Computed properties of Cs5AgS3 (P-62m)

Cs5AgS3 was built from Rb5AgSe3 (P-62m; itself a randomly generated crystal) by replacing Rb by Cs, then replacing Se by S.

Method
We optimised the atoms and lattice with plane-wave PBE in GPAW, keeping the symmetry. We then ran the hybrid HSE06+D3(BJ) (VASP) on the result. For comparison we relaxed it with the machine-learned potential PET-OMAD-S+D3(BJ).

Computing times, on virtual CPUs of a shared server
Method | k-points | One run
PBE (GPAW) | 3×3×5 | 2.1 min on 2 CPUs
HSE06+D3(BJ) (VASP) | 2×2×3 | not given
PET-OMAD-S+D3(BJ) | n/a | under 1 s on 1 CPU
One run is the wall time to compute the 9-atom cell from scratch, at fixed geometry with those k-points, plus any analysis of its bands, orbitals and charges, which differs between methods.

The formation energy's elemental references include the S8 molecule. In PBE, the valence edge lies off the points of symmetry and was only roughly located, which at times puts the hole mass 10% or more off.

Structure
data_Cs5AgS3
_symmetry_space_group_name_H-M 'P-62m'
_symmetry_Int_Tables_number 189
_cell_length_a 9.268
_cell_length_b 9.268
_cell_length_c 5.194
_cell_angle_alpha 90
_cell_angle_beta 90
_cell_angle_gamma 120
loop_
_atom_site_label
_atom_site_fract_x
_atom_site_fract_y
_atom_site_fract_z
S1 0 0.7239 0
Cs1 0 0.2702 0.5
Cs2 0.3333 0.6667 0
Ag1 0 0 0

Properties
Property | Method and value
Band gap (eV) | PBE gives 0.92, HSE06+D3(BJ) gives 1.76
Formation energy (eV/atom) | PBE gives −0.826, PET-OMAD-S+D3(BJ) gives −0.972
Volume per atom (Å³) | PBE gives 42.93, PET-OMAD-S+D3(BJ) gives 35.36
Bulk modulus (GPa) | PET-OMAD-S+D3(BJ) gives 16
Harmonic-mean electron mass (m_e) | PBE gives 0.364
Harmonic-mean hole mass (m_e) | PBE gives 2.32

In PBE the gap is indirect; the valence edge is mainly S p and Ag d; the conduction edge is mainly Cs s and S s.

Stability
At 0 K, PET-OMAD-S+D3(BJ) finds no imaginary vibration in a supercell of 72 atoms.